Relaxed crystal structures

CsZnP (P-6m2), relaxed in r2SCAN+rVV10:
{"group": "P-6m2", "cell": {"a": 4.075, "c": 5.771}, "sites": [["Cs", "1a", 0, 0, 0], ["Zn", "1d", "1/3", "2/3", 0.5], ["P", "1f", "2/3", "1/3", 0.5]]}

CsAuTe (P-6m2), relaxed in r2SCAN+rVV10:
{"group": "P-6m2", "cell": {"a": 4.725, "c": 5.54}, "sites": [["Cs", "1a", 0, 0, 0], ["Au", "1d", "1/3", "2/3", 0.5], ["Te", "1f", "2/3", "1/3", 0.5]]}

Cs3Li2GeAs3 (P-62m), relaxed in r2SCAN+rVV10:
{"group": "P-62m", "cell": {"a": 7.559, "c": 5.67}, "sites": [["Cs", "3f", 0.6501, 0, 0], ["Li", "2d", "1/3", "2/3", 0.5], ["Ge", "1b", 0, 0, 0.5], ["As", "3g", 0.3127, 0, 0.5]]}

Cs3Na2GeAs3 (P-62m), relaxed in r2SCAN+rVV10:
{"group": "P-62m", "cell": {"a": 8.084, "c": 5.566}, "sites": [["Cs", "3f", 0.6597, 0, 0], ["Na", "2d", "1/3", "2/3", 0.5], ["Ge", "1b", 0, 0, 0.5], ["As", "3g", 0.2921, 0, 0.5]]}

Cs2LiGaAs2 (Pmm2), relaxed in r2SCAN:
{"group": "Pmm2", "cell": {"a": 4.283, "b": 5.856, "c": 7.606}, "sites": [["Cs", "1c", 0.5, 0, 0.17], ["Cs", "1a", 0, 0, 0.6556], ["Ga", "1b", 0, 0.5, 0.0143], ["As", "1b", 0, 0.5, 0.3229], ["Li", "1d", 0.5, 0.5, 0.4833], ["As", "1d", 0.5, 0.5, 0.8345]]}

Cs2Au2TeS (Pmm2), relaxed in r2SCAN:
{"group": "Pmm2", "cell": {"a": 6.84, "b": 5.242, "c": 6.438}, "sites": [["Cs", "1b", 0, 0.5, 0.333], ["Cs", "1d", 0.5, 0.5, 0.7406], ["Au", "2e", 0.229, 0, -0.0077], ["Te", "1c", 0.5, 0, 0.2746], ["S", "1a", 0, 0, 0.7256]]}

Cs4Na3NbAs4 (P-42m), relaxed in r2SCAN:
{"group": "P-42m", "cell": {"a": 6.991, "c": 8.266}, "sites": [["Nb", "1a", 0, 0, 0], ["Na", "2e", 0.5, 0, 0], ["Na", "1d", 0.5, 0.5, 0], ["As", "4n", 0.2097, 0.2097, 0.1759], ["Cs", "4n", 0.2622, 0.2622, 0.6431]]}

Cs3Li2GeAs3 (R32), relaxed in r2SCAN+rVV10:
{"group": "R32", "cell": {"a": 7.561, "c": 17.13}, "sites": [["Ge", "3a", 0, 0, 0], ["Li", "6c", 0, 0, 0.3317], ["As", "9d", 0.3133, 0, 0], ["Cs", "9e", 0.6759, 0, 0.5]]}

Cs3Li2SnAs3 (P-62m), relaxed in r2SCAN+rVV10:
{"group": "P-62m", "cell": {"a": 7.757, "c": 5.684}, "sites": [["Cs", "3f", 0.6453, 0, 0], ["Li", "2d", "1/3", "2/3", 0.5], ["Sn", "1b", 0, 0, 0.5], ["As", "3g", 0.3277, 0, 0.5]]}

CsMgSb (P-6m2), relaxed in r2SCAN+rVV10:
{"group": "P-6m2", "cell": {"a": 4.822, "c": 6.005}, "sites": [["Cs", "1a", 0, 0, 0], ["Mg", "1d", "1/3", "2/3", 0.5], ["Sb", "1f", "2/3", "1/3", 0.5]]}

Cs3ZnAsO (P63mc), relaxed in r2SCAN:
{"group": "P6_3mc", "cell": {"a": 6.07, "c": 15.898}, "sites": [["O", "2b", "1/3", "2/3", 0], ["Zn", "2b", "1/3", "2/3", 0.1111], ["As", "2b", "1/3", "2/3", 0.2525], ["Cs", "2a", 0, 0, 0.1752], ["Cs", "2b", "1/3", "2/3", 0.4811], ["Cs", "2b", "1/3", "2/3", 0.8272]]}

Cs3HgAsS (P63mc), relaxed in r2SCAN+rVV10:
{"group": "P6_3mc", "cell": {"a": 6.162, "c": 18.034}, "sites": [["S", "2b", "1/3", "2/3", 0], ["Hg", "2b", "1/3", "2/3", 0.1311], ["As", "2b", "1/3", "2/3", 0.2656], ["Cs", "2a", 0, 0, 0.1847], ["Cs", "2b", "1/3", "2/3", 0.4701], ["Cs", "2b", "1/3", "2/3", 0.8171]]}

Cs3Na2SnAs3 (P-62m), relaxed in r2SCAN+rVV10:
{"group": "P-62m", "cell": {"a": 8.278, "c": 5.548}, "sites": [["Cs", "3f", 0.6529, 0, 0], ["Na", "2d", "1/3", "2/3", 0.5], ["Sn", "1b", 0, 0, 0.5], ["As", "3g", 0.3067, 0, 0.5]]}
